Relaxed point defects in Ga2InS3 (C2/c)

Each is one defect in a periodic cell, named by the atoms that it adds and removes. Nearby atoms may have rearranged, and its site needn't be the most stable one. Unless it was free, the lattice is the bulk crystal's, which may come from another functional.

Ga in place of one S atom (Ga25In12S35, charge +2, atomic moments summing to 0.6 μB), loosely relaxed in r2SCAN+rVV10:
72
Lattice="-5.5132 -9.5466 -0.0031 -5.5132 9.5466 -0.0031 0.0184 0 -15.8311" pbc="T T T"
Ga -4.376 0.394 -15.451
S -5.431 -5.404 -14.327
S -7.309 -1.976 -14.262
S -9.265 1.008 -14.255
S -3.843 4.124 -14.283
S -5.437 7.307 -14.31
S -3.865 -2.061 -14.214
S -1.848 1.149 -14.242
S -7.321 4.255 -14.239
Ga -3.692 -4.312 -13.296
Ga -9.232 -1.087 -13.278
Ga -3.752 2.078 -13.211
Ga -5.466 -7.417 -13.146
In -7.358 -4.295 -13.135
In -1.791 -1.099 -13.053
In -7.16 1.939 -13.103
Ga -5.539 5.282 -13.14
Ga -5.617 -1.138 -12.934
Ga -5.529 -7.432 -10.665
In -3.702 -4.269 -10.687
In -9.218 -1.124 -10.678
Ga -5.524 5.288 -10.664
In -3.711 2.038 -10.58
Ga -7.363 -4.272 -10.522
Ga -1.821 -1.1 -10.458
Ga -5.536 -1.089 -10.448
Ga -7.337 2.062 -10.434
S -5.622 -5.404 -9.517
S -7.284 -2.21 -9.452
S -3.689 -2.06 -9.461
S -1.705 1.003 -9.49
S -9.244 1.136 -9.54
S -7.247 4.179 -9.543
S -3.724 4.316 -9.538
S -5.608 7.295 -9.466
S -5.621 0.954 -9.377
S -7.351 2.076 -6.353
S -3.784 2.213 -6.358
S -5.418 -7.291 -6.314
S -7.317 -4.293 -6.289
S -3.799 -4.175 -6.33
S -1.784 -1.125 -6.329
S -9.307 -0.982 -6.311
S -5.433 -0.945 -6.33
S -5.429 5.431 -6.292
Ga -3.663 -2.078 -5.374
Ga -9.192 1.109 -5.32
Ga -5.529 1.129 -5.279
Ga -3.677 4.285 -5.335
Ga -5.51 -5.254 -5.163
In -1.838 1.116 -5.179
Ga -5.509 7.477 -5.16
In -7.351 -2.054 -5.131
In -7.363 4.292 -5.132
In -3.625 -2.111 -2.78
Ga -5.563 1.15 -2.816
Ga -5.511 -5.25 -2.679
In -9.194 1.119 -2.714
In -3.689 4.356 -2.723
Ga -5.511 7.474 -2.666
Ga -1.794 1.082 -2.583
Ga -7.405 -2.087 -2.514
Ga -7.356 4.29 -2.523
S -5.561 -0.888 -1.61
S -3.72 2.02 -1.616
S -5.618 -7.296 -1.541
S -3.707 -4.294 -1.523
S -7.237 -4.163 -1.515
S -9.229 -1.109 -1.508
S -1.739 -0.981 -1.527
S -7.205 2.181 -1.53
S -5.614 5.437 -1.521

Ga in place of one S atom (Ga25In12S35, charge -2, atomic moments summing to 0.6 μB), loosely relaxed in r2SCAN+rVV10:
72
Lattice="-5.5132 -9.5466 -0.0031 -5.5132 9.5466 -0.0031 0.0184 0 -15.8311" pbc="T T T"
Ga -6.983 4.353 -14.665
S -5.39 -5.497 -14.304
S -3.642 -2.175 -14.32
S -5.158 0.87 -14.262
S -9.101 0.953 -14.28
S -1.583 1.013 -14.253
S -3.45 4.105 -14.26
S -7.106 -2.077 -14.222
S -5.116 7.254 -14.208
Ga -3.473 -4.415 -13.637
Ga -3.424 2.018 -13.28
Ga -5.309 -7.52 -13.152
Ga -8.948 -1.09 -13.23
In -7.081 2.167 -13.213
In -1.622 -1.247 -13.132
Ga -5.291 -1.127 -13.1
Ga -5.224 5.12 -13.136
In -7.144 -4.296 -13.011
In -3.406 -4.372 -10.954
Ga -5.272 -7.518 -10.674
In -3.433 2.02 -10.679
Ga -5.218 5.186 -10.656
Ga -5.273 -1.158 -10.628
In -8.944 -1.14 -10.644
Ga -7.103 2.018 -10.596
Ga -1.606 -1.19 -10.532
Ga -7.107 -4.335 -10.434
S -5.302 -5.466 -9.563
S -3.467 -2.18 -9.569
S -7.012 4.123 -9.59
S -6.99 -2.235 -9.453
S -5.366 0.895 -9.503
S -1.47 0.91 -9.526
S -8.978 1.113 -9.512
S -5.365 7.246 -9.51
S -3.443 4.228 -9.437
S -9.426 -0.889 -6.46
S -5.623 -7.239 -6.354
S -2.031 -1.048 -6.435
S -7.516 -4.24 -6.313
S -3.939 -4.135 -6.261
S -5.612 -0.874 -6.323
S -7.491 2.197 -6.268
S -4.002 2.263 -6.34
S -5.613 5.513 -6.328
Ga -9.372 1.164 -5.39
Ga -3.844 -2.006 -5.348
Ga -3.887 4.345 -5.265
Ga -5.681 7.636 -5.251
Ga -5.718 -5.206 -5.192
In -7.555 -1.994 -5.157
In -2.044 1.149 -5.184
Ga -5.699 1.17 -5.176
In -7.455 4.423 -5.012
In -9.457 1.084 -2.798
Ga -5.561 7.278 -2.77
Ga -5.816 -5.239 -2.73
In -3.832 -2.027 -2.748
Ga -5.7 1.168 -2.7
Ga -7.523 -2.009 -2.553
Ga -2.077 1.112 -2.586
In -4.155 4.645 -2.642
Ga -7.574 4.312 -2.381
S -1.814 -1.021 -1.652
S -5.841 -7.285 -1.61
S -4.025 -4.271 -1.596
S -7.474 -4.103 -1.57
S -9.397 -1.092 -1.575
S -5.757 -0.883 -1.579
S -7.509 2.138 -1.573
S -3.912 2.179 -1.638
S -6.104 5.228 -0.881

S in place of one In atom (Ga24In11S37, charge +1), loosely relaxed in r2SCAN+rVV10:
72
Lattice="-5.5132 -9.5466 -0.0031 -5.5132 9.5466 -0.0031 0.0184 0 -15.8311" pbc="T T T"
S -7.282 4.572 -14.471
S -5.38 -5.394 -14.31
S -7.298 -2.07 -14.272
S -3.815 -2.02 -14.311
S -1.775 1.202 -14.255
S -3.776 4.215 -14.319
S -5.36 7.456 -14.304
S -8.963 1.05 -13.971
S -5.722 1.014 -13.955
Ga -3.567 -4.202 -13.435
Ga -5.57 5.332 -13.267
Ga -9.121 -1.196 -13.176
Ga -3.611 2.234 -13.207
Ga -5.523 -7.313 -13.063
In -7.319 -4.293 -13.107
In -1.813 -1.064 -13.106
Ga -5.534 -1.206 -13.039
S -7.338 1.704 -12.798
In -3.694 -4.279 -10.834
Ga -5.466 5.26 -10.783
Ga -5.529 -7.434 -10.601
In -9.162 -1.244 -10.6
Ga -5.484 -1.221 -10.588
In -3.602 2.104 -10.623
Ga -7.317 -4.308 -10.487
Ga -1.81 -1.118 -10.506
Ga -7.334 1.939 -10.195
S -7.224 4.108 -9.681
S -5.542 -5.412 -9.494
S -3.649 -2.109 -9.495
S -5.513 0.872 -9.514
S -1.688 0.973 -9.465
S -9.257 1.053 -9.505
S -3.713 4.337 -9.509
S -5.627 7.233 -9.495
S -7.192 -2.251 -9.41
S -5.437 -7.317 -6.37
S -3.793 -4.18 -6.36
S -1.808 -1.132 -6.351
S -9.307 -0.993 -6.39
S -7.324 2.054 -6.383
S -3.807 2.184 -6.376
S -7.32 -4.326 -6.349
S -5.433 -0.947 -6.348
S -5.435 5.421 -6.344
Ga -3.678 -2.089 -5.358
Ga -9.195 1.097 -5.391
Ga -3.684 4.269 -5.364
Ga -5.51 -5.278 -5.216
In -7.364 -2.085 -5.176
Ga -5.526 1.102 -5.219
In -1.853 1.107 -5.171
In -7.359 4.281 -5.16
Ga -5.509 7.476 -5.216
In -3.686 -2.069 -2.759
In -9.18 1.117 -2.791
In -3.676 4.272 -2.766
Ga -5.517 -5.275 -2.732
Ga -5.532 1.111 -2.733
Ga -5.51 7.482 -2.73
Ga -7.365 -2.067 -2.574
Ga -1.845 1.098 -2.568
Ga -7.352 4.285 -2.562
S -5.595 -7.319 -1.585
S -3.72 -4.308 -1.599
S -7.236 -4.172 -1.598
S -9.224 -1.101 -1.578
S -1.724 -0.993 -1.575
S -5.615 -0.923 -1.582
S -3.72 2.037 -1.571
S -7.241 2.19 -1.569
S -5.586 5.437 -1.614

S in place of one In atom (Ga24In11S37, charge -1), loosely relaxed in r2SCAN+rVV10:
72
Lattice="-5.5132 -9.5466 -0.0031 -5.5132 9.5466 -0.0031 0.0184 0 -15.8311" pbc="T T T"
S -5.042 0.811 -14.611
S -3.728 -2.223 -14.298
S -3.702 4.216 -14.305
S -7.249 4.285 -14.334
S -5.357 7.349 -14.296
S -5.354 -5.426 -14.236
S -7.29 -1.994 -14.233
S -1.558 1.156 -14.196
S -8.967 1.14 -13.751
Ga -3.504 -4.315 -13.363
Ga -3.631 2.053 -13.439
Ga -9.163 -1.151 -13.183
Ga -5.415 -0.949 -13.238
Ga -5.542 5.22 -13.241
In -7.282 -4.251 -13.11
In -1.802 -1.118 -13.129
Ga -5.451 -7.344 -12.942
S -7.378 1.411 -12.449
In -3.705 -4.265 -10.764
In -3.718 2.1 -10.821
Ga -5.495 -1.059 -10.749
Ga -5.53 5.239 -10.748
In -9.223 -1.14 -10.603
Ga -5.576 -7.413 -10.498
Ga -7.348 -4.255 -10.508
Ga -1.851 -1.1 -10.523
Ga -7.53 1.991 -10.256
S -7.274 4.149 -9.558
S -3.723 4.314 -9.562
S -7.188 -2.16 -9.515
S -3.726 -2.038 -9.536
S -5.607 0.965 -9.533
S -1.823 1.003 -9.494
S -5.666 7.242 -9.5
S -5.607 -5.35 -9.437
S -9.376 1.063 -9.315
S -7.331 -4.305 -6.367
S -3.808 -4.162 -6.355
S -1.817 -1.126 -6.352
S -9.327 -0.988 -6.369
S -3.816 2.205 -6.359
S -5.441 5.429 -6.35
S -5.44 -7.293 -6.343
S -5.431 -0.931 -6.345
S -7.33 2.062 -6.348
Ga -9.203 1.102 -5.369
Ga -3.687 4.297 -5.361
Ga -3.684 -2.076 -5.348
Ga -5.529 -5.246 -5.211
In -7.369 -2.07 -5.192
Ga -5.524 1.109 -5.201
In -1.859 1.114 -5.182
In -7.367 4.301 -5.162
Ga -5.528 7.471 -5.209
In -9.185 1.12 -2.774
In -3.682 4.306 -2.765
Ga -5.52 -5.252 -2.728
In -3.682 -2.071 -2.743
Ga -5.526 1.113 -2.716
Ga -5.521 7.484 -2.725
Ga -7.37 -2.074 -2.592
Ga -1.839 1.108 -2.584
Ga -7.356 4.284 -2.557
S -5.601 -7.298 -1.596
S -3.717 -4.311 -1.58
S -7.237 -4.162 -1.586
S -9.226 -1.108 -1.588
S -1.724 -0.978 -1.573
S -5.626 -0.94 -1.604
S -3.7 2.07 -1.607
S -7.243 2.191 -1.567
S -5.607 5.444 -1.593

S in place of one In atom (Ga24In11S37, charge -3), loosely relaxed in r2SCAN+rVV10:
72
Lattice="-5.5132 -9.5466 -0.0031 -5.5132 9.5466 -0.0031 0.0184 0 -15.8311" pbc="T T T"
S -9.433 0.82 -14.639
S -7.283 4.519 -14.618
S -3.777 -2.043 -14.385
S -7.267 -2.116 -14.271
S -1.721 1.21 -14.257
S -3.774 4.154 -14.286
S -5.281 -5.449 -14.179
S -5.571 1.021 -14.233
S -5.365 7.258 -14.158
Ga -3.481 -4.15 -13.471
Ga -9.12 -1.001 -13.407
Ga -3.709 1.972 -13.44
Ga -5.495 -0.973 -13.216
In -1.793 -1.004 -13.183
Ga -5.637 5.115 -13.209
In -7.3 -4.371 -13.137
Ga -4.875 -7.481 -13.016
S -8.04 2.601 -12.15
In -3.473 -4.487 -10.897
In -9.134 -1.046 -10.786
In -3.692 2.041 -10.821
Ga -5.474 -1.152 -10.729
Ga -5.555 5.154 -10.689
Ga -5.49 -7.606 -10.618
Ga -7.323 -4.335 -10.556
Ga -1.882 -1.125 -10.573
Ga -7.514 2.098 -10.105
S -5.571 7.282 -9.658
S -5.51 -5.456 -9.632
S -7.216 -2.236 -9.565
S -3.701 -2.105 -9.556
S -5.621 0.914 -9.544
S -1.788 0.945 -9.485
S -3.68 4.267 -9.54
S -9.337 0.977 -9.226
S -7.186 4.246 -9.234
S -7.327 -4.32 -6.359
S -5.433 -7.309 -6.304
S -3.809 -4.163 -6.324
S -1.809 -1.133 -6.333
S -9.312 -0.99 -6.312
S -5.427 -0.934 -6.333
S -7.338 2.048 -6.291
S -3.814 2.19 -6.331
S -5.419 5.43 -6.313
Ga -3.682 -2.072 -5.325
Ga -9.206 1.094 -5.288
Ga -3.672 4.279 -5.332
Ga -5.532 -5.255 -5.191
In -7.346 -2.089 -5.167
Ga -5.523 1.097 -5.169
Ga -5.521 7.473 -5.178
In -1.857 1.1 -5.143
In -7.359 4.304 -5.142
Ga -5.528 -5.257 -2.718
In -3.684 -2.057 -2.714
In -9.203 1.112 -2.677
Ga -5.535 1.106 -2.685
In -3.681 4.286 -2.73
Ga -5.521 7.473 -2.708
Ga -7.349 -2.092 -2.569
Ga -1.849 1.101 -2.533
Ga -7.354 4.29 -2.532
S -5.629 -7.279 -1.56
S -3.729 -4.306 -1.58
S -7.235 -4.176 -1.56
S -9.214 -1.154 -1.579
S -5.625 -0.935 -1.559
S -3.719 2.051 -1.557
S -5.596 5.44 -1.578
S -1.716 -0.99 -1.539
S -7.237 2.202 -1.537

S in place of one In atom (Ga24In11S37, charge -2, atomic moments summing to 0.6 μB), loosely relaxed in r2SCAN+rVV10:
72
Lattice="-5.5132 -9.5466 -0.0031 -5.5132 9.5466 -0.0031 0.0184 0 -15.8311" pbc="T T T"
S -9.517 0.797 -14.657
S -5.429 0.936 -14.366
S -3.752 -2.187 -14.312
S -7.277 -2.098 -14.279
S -1.777 1.171 -14.252
S -3.766 4.166 -14.258
S -5.32 -5.446 -14.204
S -7.263 4.238 -14.201
S -5.412 7.21 -14.21
Ga -9.159 -1.021 -13.435
Ga -3.739 1.999 -13.384
Ga -3.555 -4.266 -13.289
Ga -5.242 -7.564 -13.176
In -1.808 -1.067 -13.162
Ga -5.479 -0.99 -13.237
In -7.299 -4.33 -13.122
Ga -5.513 5.178 -13.087
S -7.949 2.36 -12.368
In -9.134 -1.011 -10.815
In -3.657 2.088 -10.78
Ga -5.453 -7.52 -10.694
In -3.586 -4.274 -10.708
Ga -5.492 -1.066 -10.745
Ga -1.824 -1.077 -10.555
Ga -5.471 5.263 -10.611
Ga -7.315 -4.28 -10.537
Ga -7.406 2.201 -10.256
S -5.544 -5.43 -9.576
S -7.213 -2.168 -9.575
S -5.537 7.362 -9.577
S -3.699 -1.993 -9.529
S -5.592 0.976 -9.542
S -1.717 0.999 -9.521
S -3.646 4.305 -9.494
S -9.252 1.091 -9.371
S -7.189 4.305 -9.319
S -7.326 -4.327 -6.351
S -5.429 -7.315 -6.315
S -3.812 -4.168 -6.34
S -1.811 -1.14 -6.332
S -9.319 -0.992 -6.328
S -5.428 -0.94 -6.333
S -7.336 2.037 -6.31
S -3.814 2.187 -6.329
S -5.422 5.424 -6.326
Ga -3.684 -2.082 -5.33
Ga -9.204 1.088 -5.299
Ga -3.678 4.278 -5.333
Ga -5.524 -5.265 -5.194
In -7.355 -2.089 -5.176
Ga -5.525 1.093 -5.172
In -1.852 1.097 -5.151
In -7.363 4.291 -5.169
Ga -5.522 7.463 -5.184
Ga -5.523 -5.272 -2.716
In -3.685 -2.079 -2.722
In -9.207 1.094 -2.692
Ga -5.532 1.095 -2.688
In -3.688 4.276 -2.73
Ga -5.537 7.451 -2.706
Ga -7.349 -2.103 -2.58
Ga -7.366 4.264 -2.568
Ga -1.853 1.093 -2.547
S -5.63 -7.296 -1.568
S -3.715 -4.327 -1.572
S -7.236 -4.188 -1.57
S -9.221 -1.174 -1.592
S -5.623 -0.952 -1.568
S -3.717 2.044 -1.56
S -5.625 5.411 -1.573
S -1.725 -0.998 -1.545
S -7.243 2.187 -1.548

S in place of one Ga atom (Ga23In12S37, charge +1), loosely relaxed in r2SCAN+rVV10:
72
Lattice="-5.5132 -9.5466 -0.0031 -5.5132 9.5466 -0.0031 0.0184 0 -15.8311" pbc="T T T"
S -3.769 4.242 -14.43
S -5.383 7.357 -14.35
S -5.398 -5.417 -14.293
S -3.745 -2.19 -14.307
S -7.285 -1.991 -14.325
S -9.337 1.038 -14.263
S -7.295 4.329 -14.346
S -5.161 0.979 -13.987
S -2.011 1.217 -14.004
Ga -3.636 -4.285 -13.322
Ga -9.163 -1.088 -13.31
Ga -5.39 5.248 -13.283
In -7.437 -4.318 -13.23
Ga -5.482 -1.204 -13.124
In -1.763 -1.188 -13.097
In -7.358 2.175 -13.097
Ga -5.478 -7.364 -13.049
S -3.617 1.39 -12.659
Ga -5.505 5.264 -10.782
In -3.626 -4.274 -10.704
Ga -5.446 -1.165 -10.669
In -9.138 -1.115 -10.709
Ga -5.456 -7.401 -10.591
Ga -7.274 -4.277 -10.625
Ga -1.79 -1.141 -10.512
Ga -7.353 2.148 -10.505
S -5.571 -5.372 -9.497
S -7.183 -2.218 -9.539
S -3.654 -2.048 -9.488
S -5.704 0.873 -9.5
S -9.179 1.134 -9.51
S -7.172 4.205 -9.508
S -3.671 4.457 -9.519
S -5.545 7.274 -9.545
S -1.539 0.91 -9.403
In -3.648 2.088 -9.045
S -5.43 -7.292 -6.39
S -7.325 -4.304 -6.385
S -3.815 -4.165 -6.388
S -1.824 -1.138 -6.386
S -9.323 -0.984 -6.422
S -5.432 -0.948 -6.4
S -7.333 2.063 -6.405
S -3.784 2.196 -6.389
S -5.442 5.428 -6.385
Ga -3.692 -2.085 -5.372
Ga -9.198 1.095 -5.404
Ga -3.682 4.355 -5.371
Ga -5.582 1.065 -5.258
Ga -5.523 -5.254 -5.228
In -7.376 -2.061 -5.214
In -1.779 1.069 -5.189
In -7.375 4.298 -5.203
Ga -5.515 7.476 -5.249
Ga -5.535 -5.256 -2.751
In -3.696 -2.072 -2.772
In -9.213 1.11 -2.798
Ga -5.53 1.107 -2.767
In -3.699 4.29 -2.758
Ga -5.529 7.478 -2.764
Ga -7.373 -2.07 -2.608
Ga -1.864 1.103 -2.593
Ga -7.378 4.286 -2.608
S -5.631 -7.303 -1.615
S -3.728 -4.312 -1.609
S -7.248 -4.164 -1.617
S -9.239 -1.118 -1.621
S -1.734 -0.984 -1.602
S -5.626 -0.92 -1.617
S -3.731 2.047 -1.621
S -7.245 2.184 -1.619
S -5.633 5.439 -1.633

S in place of one Ga atom (Ga23In12S37, charge +3), loosely relaxed in r2SCAN+rVV10:
72
Lattice="-5.5132 -9.5466 -0.0031 -5.5132 9.5466 -0.0031 0.0184 0 -15.8311" pbc="T T T"
S -5.361 -5.306 -14.562
S -9.44 1.042 -14.371
S -1.634 1.155 -14.365
S -3.734 -2.137 -14.321
S -7.31 -1.955 -14.317
S -5.343 0.996 -14.278
S -3.723 4.203 -14.334
S -7.266 4.309 -14.343
S -5.403 7.315 -14.304
Ga -3.645 -4.272 -13.402
S -5.5 -7.653 -13.342
Ga -9.192 -1.134 -13.263
Ga -3.625 2.176 -13.255
In -7.24 -4.254 -13.207
Ga -5.464 -1.066 -13.162
Ga -5.465 5.262 -13.177
In -1.787 -1.138 -13.051
In -7.297 2.142 -13.08
In -3.629 -4.327 -10.782
In -9.194 -1.075 -10.668
Ga -5.468 -1.089 -10.698
In -3.573 2.115 -10.652
Ga -5.481 5.274 -10.689
Ga -7.326 -4.281 -10.578
Ga -7.323 2.117 -10.456
Ga -1.775 -1.087 -10.44
S -7.197 -2.187 -9.592
S -3.674 -2.082 -9.591
S -5.54 0.959 -9.561
S -7.202 4.207 -9.525
S -3.666 4.354 -9.541
S -5.56 7.295 -9.5
S -5.552 -5.249 -9.406
S -9.017 1.032 -9.282
S -1.849 0.919 -9.244
Ga -5.464 -7.441 -8.91
S -5.448 -7.349 -6.439
S -7.363 -4.325 -6.375
S -3.792 -4.193 -6.375
S -1.816 -1.17 -6.363
S -9.343 -1.03 -6.393
S -7.325 2.047 -6.373
S -3.833 2.187 -6.387
S -5.448 5.403 -6.351
S -5.442 -0.963 -6.345
Ga -3.689 -2.108 -5.389
Ga -9.16 1.043 -5.413
Ga -3.709 4.261 -5.355
Ga -5.542 -5.223 -5.271
In -7.386 -2.091 -5.204
Ga -5.533 1.089 -5.224
In -1.923 1.057 -5.212
In -7.363 4.272 -5.163
Ga -5.535 7.433 -5.201
Ga -5.547 -5.292 -2.774
In -3.692 -2.088 -2.762
In -9.217 1.094 -2.811
In -3.714 4.275 -2.752
Ga -5.538 1.094 -2.738
Ga -5.538 7.443 -2.726
Ga -7.383 -2.087 -2.58
Ga -1.862 1.086 -2.612
Ga -7.367 4.26 -2.553
S -5.627 -7.32 -1.642
S -3.761 -4.332 -1.613
S -7.237 -4.189 -1.614
S -9.243 -1.127 -1.608
S -5.625 -0.954 -1.621
S -1.744 -0.997 -1.597
S -3.72 2.029 -1.606
S -7.268 2.156 -1.593
S -5.629 5.413 -1.572

S in place of one Ga atom (Ga23In12S37, charge -1), loosely relaxed in r2SCAN+rVV10:
72
Lattice="-5.5132 -9.5466 -0.0031 -5.5132 9.5466 -0.0031 0.0184 0 -15.8311" pbc="T T T"
S -2.045 0.925 -14.699
S -9.186 0.903 -14.579
S -7.27 -2.162 -14.3
S -5.494 0.889 -14.277
S -3.731 4.147 -14.26
S -5.392 7.252 -14.284
S -3.814 -2.345 -14.238
S -7.304 4.288 -14.218
S -5.36 -5.703 -13.794
Ga -9.143 -1.019 -13.478
Ga -3.601 1.94 -13.461
In -1.812 -1.006 -13.27
Ga -5.508 -1.142 -13.166
In -7.498 1.965 -13.182
Ga -3.563 -4.322 -13.089
Ga -5.464 5.231 -13.136
In -7.353 -4.3 -13.013
S -5.857 -7.173 -12.399
In -9.158 -0.985 -10.84
In -3.579 2.096 -10.849
Ga -5.491 -1.052 -10.685
Ga -5.436 5.291 -10.663
Ga -1.756 -0.999 -10.644
Ga -7.307 2.131 -10.577
In -3.57 -4.201 -10.517
Ga -7.317 -4.184 -10.426
Ga -5.418 -7.207 -10.173
S -5.537 1.007 -9.59
S -5.544 7.38 -9.609
S -7.247 -2.062 -9.504
S -3.619 -1.9 -9.535
S -1.684 1.051 -9.476
S -7.117 4.184 -9.464
S -3.651 4.299 -9.521
S -9.118 1.178 -9.43
S -5.549 -5.146 -9.232
S -9.314 -0.996 -6.353
S -5.424 -0.959 -6.356
S -3.798 2.172 -6.353
S -5.427 5.406 -6.374
S -5.43 -7.329 -6.326
S -7.33 -4.323 -6.336
S -3.792 -4.179 -6.341
S -1.808 -1.139 -6.339
S -7.331 2.028 -6.332
Ga -3.691 4.265 -5.358
Ga -3.678 -2.089 -5.342
Ga -9.195 1.08 -5.316
Ga -5.517 -5.275 -5.209
In -7.356 -2.08 -5.171
Ga -5.517 1.079 -5.209
In -7.346 4.275 -5.176
Ga -5.515 7.44 -5.222
In -1.852 1.09 -5.142
In -3.696 4.272 -2.761
Ga -5.522 7.418 -2.752
Ga -5.515 -5.293 -2.733
In -3.695 -2.104 -2.741
In -9.207 1.079 -2.706
Ga -5.531 1.078 -2.729
Ga -7.349 -2.107 -2.572
Ga -7.36 4.255 -2.578
Ga -1.849 1.075 -2.535
S -5.622 -7.308 -1.564
S -3.717 -4.348 -1.575
S -7.233 -4.208 -1.589
S -9.236 -1.186 -1.602
S -5.613 -0.957 -1.573
S -1.714 -1.044 -1.596
S -3.733 2.042 -1.599
S -7.234 2.173 -1.575
S -5.622 5.397 -1.584

S in place of one Ga atom (Ga23In12S37, charge -3), relaxed in r2SCAN+rVV10:
72
Lattice="-5.5132 -9.5466 -0.0031 -5.5132 9.5466 -0.0031 0.0184 0 -15.8311" pbc="T T T"
S -9.118 0.783 -14.756
S -5.268 -5.16 -14.726
S -2.022 1.115 -14.69
S -7.217 -2.273 -14.174
S -3.618 -2 -14.188
S -5.636 1.004 -14.172
S -3.73 4.18 -14.207
S -7.308 4.312 -14.211
S -5.411 7.316 -14.208
Ga -3.729 -4.171 -13.468
Ga -9.038 -1.066 -13.509
Ga -3.682 1.971 -13.471
Ga -5.503 -1.081 -13.19
In -6.995 -4.741 -13.076
In -1.618 -0.675 -13.106
In -7.862 2.053 -13.101
Ga -5.479 5.257 -13.124
S -5.437 -7.348 -12.19
In -9.157 -0.97 -10.862
In -3.782 -4.352 -10.836
In -3.552 2.025 -10.827
Ga -5.489 -1.087 -10.722
Ga -5.492 5.273 -10.676
Ga -7.259 -4.325 -10.506
Ga -1.793 -0.992 -10.516
Ga -7.413 2.062 -10.523
Ga -5.476 -7.435 -10.046
S -7.239 -2.178 -9.595
S -3.658 -2.051 -9.61
S -5.575 0.976 -9.595
S -7.264 4.202 -9.577
S -3.683 4.276 -9.568
S -5.532 7.356 -9.592
S -5.55 -5.262 -9.2
S -9.094 1.039 -9.231
S -1.821 0.976 -9.223
S -5.425 -0.952 -6.357
S -5.424 5.408 -6.382
S -5.423 -7.324 -6.271
S -7.326 -4.326 -6.308
S -3.8 -4.173 -6.307
S -1.814 -1.152 -6.315
S -9.322 -1.001 -6.303
S -7.334 2.026 -6.307
S -3.808 2.176 -6.316
Ga -3.693 -2.08 -5.318
Ga -9.191 1.08 -5.268
Ga -3.699 4.276 -5.338
Ga -5.516 -5.267 -5.16
In -7.343 -2.079 -5.155
Ga -5.525 1.074 -5.183
In -7.336 4.281 -5.179
Ga -5.528 7.424 -5.196
In -1.855 1.082 -5.124
In -3.699 4.283 -2.75
Ga -5.518 -5.28 -2.691
In -3.69 -2.061 -2.723
In -9.205 1.087 -2.664
Ga -5.531 1.082 -2.708
Ga -5.536 7.417 -2.732
Ga -7.345 -2.099 -2.564
Ga -7.332 4.273 -2.596
Ga -1.843 1.086 -2.523
S -3.68 -4.318 -1.618
S -7.252 -4.191 -1.587
S -9.239 -1.194 -1.603
S -1.708 -1.02 -1.566
S -3.732 2.05 -1.591
S -7.226 2.198 -1.572
S -5.615 5.406 -1.56
S -5.623 -7.304 -1.545
S -5.622 -0.945 -1.542

S in place of one Ga atom (Ga23In12S37, charge +2, atomic moments summing to 0.7 μB), relaxed in r2SCAN+rVV10:
72
Lattice="-5.5132 -9.5466 -0.0031 -5.5132 9.5466 -0.0031 0.0184 0 -15.8311" pbc="T T T"
S -5.362 -5.273 -14.502
S -3.737 -2.115 -14.322
S -7.288 -1.972 -14.32
S -9.464 1.037 -14.262
S -5.355 1.011 -14.251
S -1.642 1.138 -14.28
S -3.726 4.208 -14.313
S -7.269 4.329 -14.33
S -5.401 7.318 -14.298
Ga -3.667 -4.249 -13.417
Ga -9.162 -1.13 -13.293
In -7.222 -4.262 -13.202
Ga -5.466 -1.061 -13.157
Ga -3.61 2.174 -13.247
Ga -5.465 5.275 -13.168
In -1.797 -1.138 -13.058
In -7.324 2.16 -13.078
S -5.531 -7.934 -13.035
In -3.626 -4.308 -10.785
In -9.191 -1.077 -10.694
Ga -5.477 -1.084 -10.686
Ga -5.485 5.289 -10.678
Ga -7.341 -4.261 -10.574
In -3.584 2.13 -10.644
Ga -1.777 -1.089 -10.452
Ga -7.326 2.132 -10.458
S -7.203 -2.176 -9.569
S -3.677 -2.071 -9.577
S -5.548 0.97 -9.553
S -7.208 4.22 -9.512
S -3.673 4.368 -9.523
S -5.556 7.313 -9.493
S -5.555 -5.243 -9.417
S -1.848 0.923 -9.252
S -9.023 1.036 -9.294
Ga -5.464 -7.435 -8.93
S -5.443 -7.345 -6.452
S -7.358 -4.325 -6.393
S -3.794 -4.19 -6.395
S -1.818 -1.175 -6.376
S -9.335 -1.032 -6.411
S -5.438 -0.957 -6.388
S -7.319 2.048 -6.389
S -3.832 2.187 -6.407
S -5.442 5.401 -6.376
Ga -3.701 -2.104 -5.393
Ga -9.154 1.041 -5.43
Ga -3.705 4.26 -5.371
Ga -5.539 -5.216 -5.278
In -7.368 -2.086 -5.215
Ga -5.527 1.081 -5.24
In -1.923 1.054 -5.232
In -7.361 4.278 -5.186
Ga -5.529 7.43 -5.223
Ga -5.543 -5.291 -2.778
In -3.702 -2.088 -2.782
In -9.218 1.093 -2.826
Ga -5.53 1.088 -2.754
In -3.71 4.269 -2.774
Ga -5.53 7.444 -2.747
Ga -7.37 -2.085 -2.605
Ga -1.856 1.081 -2.628
Ga -7.366 4.262 -2.585
S -5.625 -7.323 -1.653
S -3.747 -4.336 -1.628
S -7.244 -4.19 -1.632
S -9.238 -1.127 -1.625
S -1.739 -1.002 -1.618
S -5.623 -0.949 -1.615
S -3.71 2.024 -1.616
S -7.267 2.156 -1.617
S -5.627 5.412 -1.596
